Relaxed point defects in PdGe (Pnma)

Each is one defect in a periodic cell, named by the atoms that it adds and removes. Nearby atoms may have rearranged, and its site needn't be the most stable one. Unless it was free, the lattice is the bulk crystal's, which may come from another functional.

One Pd vacancy (Ge32Pd31), relaxed in r2SCAN:
63
Lattice="-5.7636 7.1448 -6.2698 5.7636 7.1448 -6.2698 0 14.2896 -25.0791" pbc="T T T"
Pd -2.908 24.108 -33.286
Pd 2.885 24.061 -33.273
Pd -0.024 24.099 -32.542
Ge -1.817 22.328 -31.843
Ge 4.12 22.328 -31.738
Pd 0.013 22.328 -30.132
Ge -1.081 20.542 -28.7
Ge -4.684 18.739 -27.703
Ge 1.084 18.785 -27.732
Pd -2.926 20.56 -27.021
Pd 2.894 20.559 -27.031
Pd -0.013 16.993 -26.293
Pd -0.024 20.54 -26.272
Ge -1.823 18.746 -25.578
Ge 3.944 18.751 -25.582
Ge -3.94 16.962 -24.6
Ge 1.772 16.955 -24.562
Pd 0.012 18.702 -23.872
Pd -2.838 15.183 -23.175
Pd 2.869 15.183 -23.174
Ge -1.017 13.523 -22.485
Ge -1.017 16.843 -22.485
Ge 4.682 16.968 -22.43
Ge 0.965 15.183 -21.596
Ge -4.691 15.183 -21.45
Pd -2.87 16.951 -20.762
Pd 2.838 16.951 -20.751
Pd -0.019 13.387 -19.986
Pd -0.019 16.978 -19.986
Ge -1.798 15.183 -19.292
Ge 3.941 15.183 -19.3
Ge -3.959 13.391 -18.317
Ge 1.819 13.396 -18.314
Pd 0.024 11.587 -17.612
Pd 0.033 15.183 -17.601
Pd -2.865 11.621 -16.875
Pd 2.909 11.6 -16.875
Ge -1.061 13.389 -16.172
Ge 4.7 13.371 -16.167
Ge -4.684 11.626 -15.163
Ge 1.084 11.58 -15.193
Pd -2.879 13.449 -14.464
Pd 2.855 13.403 -14.477
Pd -0.013 13.373 -13.753
Pd -0.024 9.825 -13.732
Ge -1.823 11.619 -13.038
Ge 3.944 11.615 -13.042
Ge -3.944 9.825 -12.045
Ge 1.805 9.829 -12.048
Pd 0.017 8.038 -11.334
Pd 0.012 11.664 -11.333
Pd -2.846 8.038 -10.595
Pd 2.906 8.038 -10.61
Ge 4.703 9.831 -9.902
Ge -1.064 9.85 -9.897
Ge -4.698 8.038 -8.902
Ge 1.074 8.038 -8.911
Pd -0.024 6.266 -7.463
Ge -3.992 6.266 -5.753
Ge 1.823 6.259 -5.791
Pd 0.024 4.489 -5.073
Pd -2.865 4.454 -4.336
Pd 2.909 4.476 -4.335

One Ge vacancy (Ge31Pd32), relaxed in r2SCAN:
63
Lattice="-5.7636 7.1448 -6.2698 5.7636 7.1448 -6.2698 0 14.2896 -25.0791" pbc="T T T"
Pd -2.913 24.116 -33.27
Pd 2.849 24.129 -33.301
Pd -0.023 24.123 -32.555
Ge 3.944 22.328 -31.869
Ge -1.834 22.328 -31.813
Pd 0.037 22.328 -30.169
Ge -1.105 20.584 -28.695
Ge -4.711 18.828 -27.708
Ge 1.073 18.779 -27.723
Pd -2.911 20.514 -26.996
Pd 2.873 20.542 -27.02
Pd -0.024 16.99 -26.296
Pd -0.013 20.562 -26.276
Ge 3.954 18.75 -25.564
Ge -1.819 18.76 -25.577
Ge -3.94 16.969 -24.594
Ge 1.766 16.935 -24.542
Pd -0.025 15.183 -23.912
Pd -0.001 18.773 -23.885
Pd -2.852 15.183 -23.151
Pd 2.863 15.183 -23.132
Ge -0.98 13.45 -22.391
Ge -0.98 16.916 -22.391
Ge 4.659 16.926 -22.426
Ge -4.681 15.183 -21.467
Ge 1.053 18.682 -21.438
Pd -2.891 16.968 -20.751
Pd 2.853 16.996 -20.726
Pd -0.077 13.394 -19.981
Pd -0.077 16.971 -19.981
Ge 3.903 15.183 -19.353
Ge -1.789 15.183 -19.308
Ge -3.949 13.4 -18.315
Ge 1.792 13.402 -18.348
Pd 0.018 11.564 -17.59
Pd 0.025 15.183 -17.606
Pd -2.885 11.59 -16.877
Pd 2.91 11.602 -16.873
Ge -1.072 13.376 -16.179
Ge 4.683 13.396 -16.16
Ge 1.073 11.587 -15.184
Pd -2.914 13.382 -14.491
Pd 2.851 13.394 -14.461
Pd -0.024 13.375 -13.756
Pd -0.013 9.804 -13.737
Ge -1.819 11.605 -13.037
Ge 3.954 11.616 -13.024
Ge -3.972 9.818 -12.078
Ge 1.814 9.82 -12.045
Pd -0.013 8.038 -11.35
Pd -0.001 11.592 -11.346
Pd -2.872 8.038 -10.602
Pd 2.901 8.038 -10.601
Ge -1.081 9.824 -9.89
Ge 4.692 9.845 -9.909
Ge -4.701 8.038 -8.907
Ge 1.053 8.038 -8.921
Pd -0.023 6.243 -7.476
Ge 1.824 6.252 -5.785
Ge -3.998 6.286 -5.732
Pd 0.018 4.511 -5.05
Pd -2.885 4.486 -4.338
Pd 2.91 4.474 -4.334
